Relaxed structures from a DFT study of Ar on Al's site at the 1/2⟨110⟩ edge dislocation in Al (Fm-3m)

They can include metastable forms and reference structures, such as a clean host or a free molecule. Learned potentials proposed many of the starting structures, and made any amorphous part.

The defect in the dipole's cell (Al743Ar), relaxed in PBEsol with the first 502 atoms held:
744
Lattice="44.2214 0 0 0.0733 27.8419 2.4589 0 0 9.8355" pbc="T T T"
Al 5.705 1.381 0.748
Al 17.616 1.38 0.744
Al 8.663 1.494 0.717
Al 11.652 1.538 0.703
Al 14.649 1.497 0.713
Al 26.454 0.918 0.82
Al 23.516 1.069 0.798
Al 2.763 1.239 0.775
Al 20.571 1.227 0.774
Al 23.913 7.932 0.781
Al 21.132 8.079 0.795
Al 18.395 8.247 0.841
Al 4.997 8.258 0.827
Al 7.69 8.405 0.917
Al 15.707 8.394 0.939
Al 10.361 8.413 1.019
Al 13.035 8.398 1.031
Al 7.086 3.719 1.524
Al 16.238 3.718 1.517
Al 10.112 3.793 1.476
Al 13.195 3.79 1.47
Al 25.085 3.265 1.61
Al 22.164 3.411 1.589
Al 4.118 3.578 1.564
Al 19.221 3.568 1.561
Al 25.406 10.202 1.598
Al 22.637 10.352 1.61
Al 3.505 10.539 1.625
Al 19.889 10.521 1.634
Al 28.343 17.11 1.567
Al 25.61 17.272 1.602
Al 22.864 17.443 1.628
Al 0.529 17.454 1.637
Al 3.306 17.599 1.646
Al 20.097 17.596 1.641
Al 6.101 17.719 1.649
Al 17.312 17.719 1.646
Al 8.904 17.8 1.65
Al 11.71 17.828 1.65
Al 14.514 17.8 1.649
Al 6.241 10.697 1.658
Al 17.155 10.689 1.668
Al 8.977 10.79 1.696
Al 11.7 10.8 1.716
Al 14.421 10.78 1.704
Al 11.655 6.036 2.095
Al 8.524 6.027 2.199
Al 14.783 6.018 2.173
Al 32.456 19.421 2.204
Al 35.13 19.397 2.23
Al 5.454 5.922 2.335
Al 17.883 5.912 2.322
Al 29.784 19.413 2.287
Al 37.802 19.424 2.337
Al 23.745 5.62 2.411
Al 20.845 5.761 2.386
Al 24.095 12.63 2.425
Al 21.346 12.799 2.448
Al 27.1 19.546 2.389
Al 40.5 19.578 2.42
Al 24.37 19.717 2.442
Al 1.468 26.739 2.443
Al 22.008 26.727 2.445
Al 4.394 26.88 2.424
Al 19.069 26.879 2.423
Al 7.321 27.003 2.404
Al 16.133 27.007 2.401
Al 4.802 12.976 2.467
Al 18.598 12.964 2.473
Al 7.563 13.094 2.491
Al 10.326 13.146 2.512
Al 13.083 13.143 2.515
Al 15.841 13.085 2.497
Al 43.249 19.729 2.456
Al 1.818 19.867 2.466
Al 21.592 19.866 2.459
Al 4.633 19.992 2.464
Al 18.784 19.995 2.46
Al 7.463 20.091 2.46
Al 10.297 20.148 2.455
Al 13.13 20.15 2.454
Al 15.961 20.096 2.456
Al 27.911 26.417 2.5
Al 24.955 26.569 2.469
Al 22.045 1.147 3.245
Al 4.233 1.311 3.221
Al 19.095 1.305 3.219
Al 7.181 1.444 3.191
Al 16.135 1.446 3.186
Al 10.153 1.526 3.166
Al 13.155 1.528 3.164
Al 22.517 8.003 3.244
Al 25.527 14.91 3.235
Al 24.986 0.992 3.268
Al 19.757 8.16 3.271
Al 6.349 8.34 3.325
Al 17.047 8.333 3.343
Al 22.78 15.08 3.26
Al 20.027 15.244 3.281
Al 3.373 15.255 3.282
Al 6.145 15.385 3.292
Al 17.263 15.379 3.293
Al 8.927 15.467 3.3
Al 11.709 15.494 3.305
Al 14.488 15.464 3.302
Al 26.151 21.96 3.344
Al 41.551 21.98 3.324
Al 0.233 22.114 3.297
Al 23.22 22.108 3.301
Al 3.112 22.243 3.283
Al 20.329 22.245 3.282
Al 5.983 22.359 3.272
Al 8.851 22.444 3.263
Al 14.583 22.448 3.261
Al 17.453 22.364 3.269
Al 11.717 22.477 3.258
Al 9.027 8.428 3.433
Al 38.572 21.845 3.403
Al 11.697 8.394 3.499
Al 14.37 8.41 3.452
Al 29.195 21.825 3.464
Al 32.335 21.783 3.596
Al 35.453 21.777 3.557
Al 11.652 3.796 3.923
Al 20.697 3.488 4.035
Al 17.735 3.647 4
Al 5.596 3.651 4.005
Al 8.59 3.769 3.958
Al 14.726 3.768 3.95
Al 29.711 17.058 4.007
Al 26.977 17.185 4.044
Al 23.627 3.337 4.059
Al 24.019 10.274 4.062
Al 21.261 10.434 4.079
Al 4.874 10.62 4.099
Al 18.521 10.609 4.109
Al 15.787 10.747 4.146
Al 7.609 10.757 4.136
Al 24.239 17.359 4.075
Al 43.371 17.377 4.088
Al 1.915 17.529 4.102
Al 21.483 17.522 4.095
Al 4.702 17.663 4.107
Al 18.706 17.662 4.103
Al 7.502 17.765 4.108
Al 10.307 17.821 4.109
Al 13.113 17.821 4.108
Al 15.914 17.766 4.107
Al 39.931 24.183 4.148
Al 24.828 24.307 4.126
Al 42.873 24.327 4.119
Al 1.567 24.467 4.101
Al 21.895 24.46 4.102
Al 4.472 24.598 4.084
Al 18.979 24.6 4.082
Al 7.372 24.71 4.068
Al 16.072 24.715 4.065
Al 10.271 24.779 4.057
Al 13.17 24.782 4.056
Al 10.341 10.801 4.169
Al 13.059 10.794 4.173
Al 30.812 24.04 4.214
Al 33.891 24.019 4.233
Al 27.795 24.149 4.164
Al 36.945 24.056 4.194
Al 10.096 6.039 4.586
Al 13.213 6.032 4.57
Al 6.968 5.985 4.738
Al 16.353 5.978 4.715
Al 31.12 19.407 4.694
Al 33.794 19.418 4.661
Al 36.464 19.389 4.739
Al 19.376 5.836 4.822
Al 3.973 5.853 4.828
Al 28.445 19.463 4.802
Al 39.144 19.496 4.844
Al 11.724 27.094 4.846
Al 25.187 5.554 4.878
Al 22.299 5.689 4.859
Al 25.473 12.552 4.875
Al 22.72 12.714 4.894
Al 3.424 12.899 4.914
Al 19.973 12.884 4.919
Al 6.181 13.042 4.938
Al 17.221 13.032 4.944
Al 25.742 19.634 4.881
Al 41.868 19.656 4.902
Al 0.419 19.799 4.922
Al 22.986 19.793 4.912
Al 3.223 19.931 4.925
Al 20.191 19.933 4.919
Al 6.047 20.046 4.921
Al 17.374 20.05 4.917
Al 8.88 20.126 4.916
Al 14.546 20.129 4.914
Al 11.713 20.156 4.913
Al 26.432 26.49 4.943
Al 23.481 26.648 4.915
Al 44.226 26.667 4.911
Al 2.931 26.811 4.892
Al 20.538 26.804 4.893
Al 5.857 26.946 4.872
Al 17.601 26.947 4.871
Al 8.787 27.05 4.854
Al 14.664 27.054 4.852
Al 8.945 13.128 4.961
Al 14.462 13.121 4.967
Al 11.705 13.151 4.976
Al 29.393 26.355 4.975
Al 8.663 1.494 5.635
Al 11.652 1.538 5.621
Al 14.649 1.497 5.631
Al 26.454 0.919 5.738
Al 23.516 1.069 5.716
Al 2.763 1.239 5.692
Al 20.571 1.227 5.692
Al 5.705 1.381 5.666
Al 17.616 1.38 5.662
Al 23.913 7.932 5.698
Al 21.132 8.079 5.712
Al 4.997 8.258 5.745
Al 26.903 14.833 5.681
Al 24.154 14.994 5.707
Al 1.99 15.178 5.734
Al 21.405 15.164 5.73
Al 4.758 15.325 5.746
Al 18.647 15.317 5.747
Al 1.674 22.179 5.749
Al 21.772 22.178 5.749
Al 4.548 22.304 5.736
Al 18.89 22.308 5.734
Al 7.418 22.407 5.726
Al 16.018 22.412 5.723
Al 10.284 22.468 5.719
Al 13.15 22.47 5.718
Al 18.395 8.247 5.759
Al 7.69 8.405 5.835
Al 7.536 15.433 5.756
Al 15.876 15.428 5.757
Al 10.318 15.488 5.762
Al 13.099 15.486 5.763
Al 27.652 21.885 5.85
Al 40.076 21.911 5.812
Al 24.678 22.036 5.776
Al 43.008 22.048 5.767
Al 10.361 8.413 5.937
Al 13.035 8.397 5.948
Al 15.707 8.394 5.856
Al 37.025 21.797 5.938
Al 30.769 21.792 6.005
Al 33.892 21.778 6.059
Al 7.086 3.719 6.442
Al 16.238 3.718 6.435
Al 10.112 3.792 6.393
Al 13.195 3.789 6.388
Al 25.085 3.265 6.528
Al 22.164 3.411 6.507
Al 4.118 3.578 6.481
Al 19.221 3.568 6.479
Al 25.406 10.202 6.516
Al 22.637 10.352 6.528
Al 3.505 10.539 6.543
Al 28.343 17.11 6.485
Al 25.61 17.272 6.52
Al 22.864 17.443 6.545
Al 20.435 24.532 6.55
Al 5.922 24.658 6.534
Al 17.525 24.662 6.532
Al 8.822 24.752 6.52
Al 11.72 24.79 6.514
Al 14.621 24.756 6.518
Al 19.889 10.521 6.552
Al 6.241 10.697 6.576
Al 17.155 10.689 6.586
Al 8.977 10.79 6.614
Al 11.7 10.8 6.634
Al 14.421 10.78 6.622
Al 0.529 17.454 6.555
Al 3.306 17.599 6.564
Al 20.097 17.596 6.559
Al 6.101 17.719 6.567
Al 17.312 17.719 6.564
Al 8.904 17.8 6.567
Al 11.71 17.828 6.567
Al 14.514 17.8 6.566
Al 29.296 24.082 6.648
Al 38.444 24.113 6.628
Al 26.307 24.227 6.601
Al 41.407 24.255 6.591
Al 0.112 24.398 6.568
Al 23.359 24.385 6.572
Al 3.02 24.534 6.551
Al 32.348 24.023 6.691
Al 35.428 24.026 6.677
Al 11.655 6.036 7.013
Al 8.525 6.027 7.116
Al 14.782 6.018 7.09
Al 32.456 19.421 7.122
Al 35.13 19.397 7.148
Al 17.883 5.912 7.24
Al 29.784 19.413 7.205
Al 23.745 5.62 7.328
Al 20.845 5.761 7.304
Al 5.454 5.922 7.253
Al 24.095 12.63 7.343
Al 37.801 19.424 7.254
Al 27.1 19.546 7.307
Al 40.499 19.578 7.338
Al 4.394 26.88 7.342
Al 19.069 26.879 7.341
Al 7.321 27.003 7.321
Al 16.133 27.007 7.319
Al 10.255 27.081 7.307
Al 13.195 27.084 7.307
Al 21.346 12.799 7.365
Al 4.802 12.976 7.385
Al 18.598 12.964 7.391
Al 7.563 13.094 7.408
Al 10.326 13.146 7.43
Al 13.083 13.143 7.433
Al 15.841 13.085 7.415
Al 24.37 19.717 7.36
Al 43.249 19.729 7.374
Al 1.818 19.867 7.383
Al 21.592 19.866 7.376
Al 4.633 19.992 7.382
Al 18.784 19.995 7.377
Al 7.463 20.091 7.377
Al 10.297 20.148 7.373
Al 13.13 20.15 7.372
Al 15.961 20.096 7.374
Al 27.911 26.417 7.418
Al 24.955 26.569 7.387
Al 1.468 26.739 7.361
Al 22.008 26.727 7.363
Al 4.233 1.311 8.139
Al 19.095 1.305 8.136
Al 7.181 1.444 8.108
Al 16.135 1.446 8.104
Al 10.153 1.526 8.083
Al 13.154 1.528 8.081
Al 24.986 0.992 8.185
Al 22.045 1.147 8.163
Al 22.518 8.003 8.161
Al 19.757 8.159 8.188
Al 6.349 8.34 8.242
Al 25.527 14.91 8.153
Al 22.78 15.08 8.178
Al 20.027 15.244 8.198
Al 3.373 15.255 8.199
Al 6.145 15.385 8.21
Al 17.263 15.379 8.211
Al 8.927 15.467 8.218
Al 11.709 15.494 8.223
Al 14.488 15.464 8.22
Al 41.551 21.98 8.242
Al 0.233 22.114 8.215
Al 23.22 22.108 8.219
Al 3.112 22.243 8.201
Al 20.329 22.245 8.2
Al 5.983 22.359 8.19
Al 8.851 22.444 8.18
Al 14.583 22.448 8.178
Al 17.453 22.364 8.187
Al 11.717 22.477 8.176
Al 17.047 8.334 8.26
Al 38.571 21.845 8.321
Al 26.151 21.96 8.262
Al 9.026 8.428 8.35
Al 11.697 8.394 8.416
Al 14.37 8.41 8.369
Al 29.195 21.825 8.382
Al 32.335 21.783 8.514
Al 35.454 21.777 8.475
Al 11.652 3.796 8.841
Al 17.735 3.647 8.917
Al 5.597 3.651 8.922
Al 8.59 3.769 8.875
Al 14.726 3.768 8.867
Al 29.711 17.058 8.924
Al 23.627 3.337 8.976
Al 20.697 3.488 8.953
Al 24.019 10.274 8.979
Al 21.261 10.434 8.996
Al 4.874 10.62 9.017
Al 18.522 10.609 9.026
Al 26.977 17.185 8.961
Al 24.239 17.359 8.993
Al 43.371 17.377 9.005
Al 1.915 17.529 9.019
Al 21.483 17.522 9.012
Al 4.702 17.663 9.024
Al 18.706 17.662 9.021
Al 7.502 17.765 9.025
Al 10.307 17.821 9.026
Al 13.113 17.821 9.025
Al 15.914 17.766 9.024
Al 24.828 24.307 9.044
Al 42.874 24.327 9.037
Al 1.567 24.467 9.018
Al 21.895 24.46 9.019
Al 4.472 24.598 9.001
Al 18.979 24.6 8.999
Al 7.372 24.71 8.985
Al 16.072 24.715 8.983
Al 10.271 24.779 8.975
Al 13.17 24.782 8.974
Al 15.787 10.747 9.063
Al 7.609 10.757 9.053
Al 10.341 10.801 9.086
Al 13.059 10.794 9.09
Al 30.812 24.04 9.132
Al 27.795 24.149 9.081
Al 36.945 24.057 9.111
Al 39.931 24.182 9.066
Al 33.891 24.019 9.151
Al 10.095 6.039 9.503
Al 13.213 6.032 9.488
Al 16.352 5.978 9.631
Al 31.12 19.407 9.612
Al 33.794 19.418 9.578
Al 19.376 5.836 9.739
Al 3.973 5.853 9.745
Al 6.968 5.985 9.654
Al 36.464 19.389 9.656
Al 28.445 19.463 9.719
Al 25.187 5.554 9.795
Al 22.299 5.689 9.777
Al 25.473 12.552 9.792
Al 22.72 12.714 9.812
Al 3.424 12.899 9.832
Al 19.973 12.884 9.837
Al 39.145 19.496 9.761
Al 25.742 19.634 9.798
Al 41.868 19.656 9.819
Al 0.419 19.799 9.839
Al 22.986 19.793 9.829
Al 3.223 19.932 9.842
Al 20.191 19.933 9.836
Al 6.047 20.046 9.838
Al 17.374 20.05 9.834
Al 8.88 20.126 9.833
Al 14.546 20.129 9.831
Al 11.713 20.156 9.83
Al 23.481 26.648 9.833
Al 44.226 26.667 9.828
Al 2.931 26.811 9.81
Al 20.538 26.804 9.81
Al 5.857 26.946 9.79
Al 17.601 26.948 9.788
Al 8.787 27.05 9.771
Al 11.724 27.094 9.764
Al 14.664 27.054 9.77
Al 6.181 13.042 9.855
Al 17.221 13.032 9.861
Al 8.945 13.128 9.878
Al 14.462 13.122 9.884
Al 11.705 13.151 9.893
Al 29.393 26.355 9.893
Al 26.432 26.49 9.86
Al 26.903 14.833 10.599
Al 24.154 14.994 10.624
Al 21.405 15.164 10.648
Al 7.418 22.407 10.643
Al 16.018 22.412 10.64
Al 10.284 22.468 10.636
Al 13.15 22.47 10.635
Al 1.99 15.178 10.651
Al 4.758 15.325 10.664
Al 18.647 15.317 10.664
Al 7.536 15.433 10.673
Al 15.876 15.428 10.674
Al 10.318 15.488 10.68
Al 13.099 15.486 10.681
Al 40.076 21.911 10.729
Al 24.677 22.036 10.693
Al 43.008 22.048 10.684
Al 1.674 22.179 10.666
Al 21.772 22.178 10.667
Al 4.548 22.304 10.654
Al 18.89 22.308 10.651
Al 27.652 21.885 10.767
Al 30.769 21.792 10.922
Al 37.025 21.797 10.855
Al 33.892 21.778 10.976
Al 17.525 24.662 11.449
Al 8.822 24.751 11.437
Al 11.72 24.79 11.431
Al 14.621 24.756 11.435
Al 38.444 24.113 11.545
Al 26.307 24.227 11.519
Al 41.407 24.255 11.508
Al 0.112 24.398 11.485
Al 23.359 24.385 11.489
Al 3.02 24.534 11.468
Al 20.435 24.532 11.468
Al 5.922 24.658 11.452
Al 32.348 24.023 11.608
Al 35.428 24.026 11.594
Al 29.296 24.082 11.565
Al 10.255 27.081 12.225
Al 13.195 27.084 12.224
Al 35.136 7.67 0.683
Al 32.314 0.71 0.848
Al 29.382 0.789 0.84
Al 38.211 0.812 0.835
Al 41.146 0.937 0.809
Al 44.063 1.089 0.794
Al 29.525 7.713 0.786
Al 32.325 7.656 0.776
Al 26.714 7.808 0.78
Al 40.927 7.838 0.767
Al 43.711 7.969 0.776
Al 2.263 8.107 0.785
Al 35.261 0.727 0.85
Al 36.603 10.132 1.517
Al 31.074 17.033 1.531
Al 33.794 17.019 1.52
Al 36.521 17.037 1.542
Al 30.883 3.038 1.639
Al 33.77 2.993 1.639
Al 36.697 3.028 1.632
Al 27.987 3.137 1.627
Al 39.627 3.139 1.614
Al 42.514 3.287 1.603
Al 1.195 3.434 1.587
Al 30.988 10.014 1.593
Al 33.818 9.97 1.603
Al 28.187 10.089 1.592
Al 39.39 10.098 1.6
Al 42.204 10.241 1.596
Al 0.758 10.386 1.604
Al 39.259 17.14 1.584
Al 41.998 17.299 1.617
Al 35.148 5.244 2.407
Al 32.311 5.317 2.432
Al 38.175 5.316 2.397
Al 29.478 5.392 2.437
Al 26.616 5.492 2.426
Al 41.016 5.51 2.412
Al 43.86 5.651 2.409
Al 2.52 5.784 2.388
Al 32.403 12.328 2.39
Al 29.62 12.383 2.397
Al 35.179 12.385 2.384
Al 37.977 12.444 2.392
Al 26.852 12.485 2.409
Al 40.751 12.512 2.409
Al 43.518 12.665 2.424
Al 2.05 12.821 2.444
Al 30.877 26.305 2.527
Al 33.877 26.271 2.536
Al 36.865 26.327 2.522
Al 39.824 26.445 2.488
Al 42.765 26.591 2.461
Al 1.3 1.164 3.245
Al 30.922 7.681 3.244
Al 33.663 7.651 3.243
Ar 36.628 7.692 3.229
Al 28.113 7.755 3.241
Al 39.592 7.797 3.24
Al 25.311 7.867 3.238
Al 42.326 7.904 3.234
Al 0.887 8.036 3.237
Al 31.036 14.69 3.185
Al 33.79 14.679 3.179
Al 36.557 14.724 3.193
Al 28.278 14.769 3.209
Al 39.328 14.801 3.22
Al 42.081 14.94 3.244
Al 30.854 0.748 3.31
Al 33.787 0.71 3.312
Al 27.92 0.85 3.29
Al 36.737 0.75 3.306
Al 39.678 0.873 3.284
Al 42.597 1.021 3.266
Al 3.638 8.179 3.26
Al 0.613 15.1 3.266
Al 2.653 3.504 4.036
Al 29.576 10.044 4.048
Al 32.435 17.026 3.98
Al 35.154 17.024 3.989
Al 37.892 17.079 4.024
Al 32.341 3.026 4.106
Al 35.235 2.995 4.108
Al 29.436 3.084 4.095
Al 38.156 3.072 4.095
Al 26.537 3.197 4.078
Al 41.051 3.232 4.075
Al 43.962 3.362 4.057
Al 32.355 10.013 4.057
Al 26.792 10.141 4.054
Al 35.146 10.112 4.072
Al 38.064 10.168 4.072
Al 40.848 10.196 4.059
Al 43.605 10.31 4.056
Al 2.138 10.461 4.071
Al 40.627 17.223 4.06
Al 33.812 5.35 4.888
Al 28.051 5.435 4.89
Al 30.919 5.356 4.895
Al 39.508 5.485 4.871
Al 42.412 5.585 4.87
Al 1.072 5.715 4.859
Al 28.235 12.426 4.863
Al 31.006 12.358 4.854
Al 33.779 12.356 4.855
Al 36.578 12.412 4.864
Al 39.373 12.474 4.867
Al 42.139 12.594 4.877
Al 0.674 12.741 4.894
Al 41.298 26.517 4.934
Al 36.66 5.276 4.968
Al 32.372 26.276 4.995
Al 35.374 26.289 4.989
Al 38.35 26.38 4.961
Al 32.409 14.687 5.642
Al 35.17 14.692 5.645
Al 41.135 0.948 5.733
Al 44.059 1.092 5.712
Al 29.526 7.71 5.7
Al 32.329 7.667 5.71
Al 26.715 7.806 5.7
Al 40.927 7.848 5.701
Al 43.711 7.966 5.689
Al 2.263 8.105 5.704
Al 29.655 14.725 5.657
Al 37.945 14.751 5.667
Al 40.708 14.874 5.694
Al 43.46 15.023 5.715
Al 32.321 0.721 5.772
Al 35.266 0.729 5.776
Al 29.385 0.792 5.759
Al 38.205 0.815 5.76
Al 35.147 7.662 5.797
Al 38.117 7.736 5.79
Al 31.075 17.035 6.449
Al 33.794 17.025 6.44
Al 27.988 3.137 6.547
Al 39.601 3.169 6.537
Al 42.506 3.297 6.519
Al 1.192 3.434 6.505
Al 30.971 10.021 6.517
Al 33.761 10.008 6.518
Al 36.602 10.009 6.455
Al 28.186 10.086 6.511
Al 39.442 10.134 6.521
Al 42.222 10.248 6.52
Al 0.76 10.383 6.521
Al 36.521 17.04 6.461
Al 39.259 17.145 6.502
Al 41.997 17.299 6.535
Al 30.888 3.047 6.556
Al 33.791 3.02 6.56
Al 36.695 3.045 6.577
Al 32.349 5.335 7.345
Al 26.621 5.492 7.344
Al 40.978 5.525 7.324
Al 43.854 5.65 7.323
Al 2.516 5.784 7.305
Al 32.397 12.34 7.312
Al 35.186 12.342 7.305
Al 29.622 12.384 7.317
Al 37.969 12.407 7.312
Al 26.853 12.483 7.328
Al 40.754 12.521 7.329
Al 43.517 12.665 7.343
Al 35.219 5.33 7.4
Al 29.484 5.391 7.352
Al 38.106 5.403 7.392
Al 2.05 12.821 7.362
Al 30.875 26.306 7.447
Al 36.865 26.329 7.441
Al 39.823 26.448 7.408
Al 42.765 26.592 7.381
Al 33.877 26.275 7.456
Al 42.304 7.901 8.15
Al 31.034 14.692 8.107
Al 33.794 14.67 8.099
Al 36.557 14.716 8.106
Al 28.277 14.771 8.129
Al 39.324 14.795 8.139
Al 30.849 0.746 8.222
Al 33.795 0.717 8.229
Al 27.917 0.849 8.207
Al 36.735 0.758 8.229
Al 39.669 0.882 8.2
Al 42.601 1.018 8.177
Al 1.302 1.164 8.16
Al 30.944 7.681 8.161
Al 33.756 7.659 8.158
Al 36.63 7.696 8.158
Al 28.125 7.755 8.159
Al 39.502 7.786 8.152
Al 25.312 7.867 8.156
Al 0.875 8.035 8.154
Al 3.636 8.179 8.178
Al 42.083 14.942 8.164
Al 0.615 15.101 8.184
Al 35.193 10.017 8.924
Al 38.012 10.084 8.923
Al 32.436 17.022 8.898
Al 35.155 17.023 8.904
Al 37.891 17.078 8.939
Al 32.332 3.014 9.018
Al 35.244 3.032 9.028
Al 29.437 3.081 9.011
Al 38.147 3.112 9.015
Al 26.537 3.197 8.996
Al 41.063 3.22 8.985
Al 43.961 3.36 8.971
Al 2.653 3.505 8.953
Al 29.583 10.044 8.97
Al 32.386 9.994 8.978
Al 26.795 10.14 8.972
Al 40.814 10.175 8.978
Al 43.598 10.31 8.976
Al 2.134 10.46 8.989
Al 40.626 17.218 8.979
Al 30.902 5.348 9.806
Al 33.747 5.315 9.799
Al 28.052 5.438 9.808
Al 39.58 5.451 9.785
Al 42.431 5.58 9.779
Al 1.071 5.718 9.776
Al 31.012 12.346 9.773
Al 33.792 12.326 9.771
Al 28.237 12.425 9.779
Al 36.578 12.386 9.752
Al 39.363 12.451 9.784
Al 42.135 12.584 9.795
Al 0.672 12.741 9.81
Al 36.662 5.397 9.867
Al 32.374 26.281 9.914
Al 35.376 26.29 9.91
Al 38.347 26.381 9.883
Al 41.295 26.52 9.851
Al 38.12 7.742 10.515
Al 29.657 14.722 10.574
Al 32.414 14.675 10.556
Al 35.174 14.685 10.556
Al 37.941 14.745 10.578
Al 40.704 14.865 10.608
Al 43.457 15.021 10.632
